Relaxed crystal structures

BaMn3O4 (P63mc), relaxed in r2SCAN+U:
{"group": "P6_3mc", "cell": {"a": 7.136, "c": 5.683}, "sites": [["Ba", "2b", "1/3", "2/3", 0], ["Mn", "6c", 0.8411, 0.1589, -0.001], ["O", "2b", "1/3", "2/3", 0.4673], ["O", "6c", 0.1442, 0.8558, 0.854]]}

BaMn3O4 (I-42m), relaxed in r2SCAN:
{"group": "I-42m", "cell": {"a": 5.365, "c": 8.05}, "sites": [["Ba", "2b", 0, 0, 0.5], ["Mn", "2a", 0, 0, 0], ["Mn", "4d", 0, 0.5, 0.25], ["O", "8i", 0.2054, 0.2054, 0.1615]]}
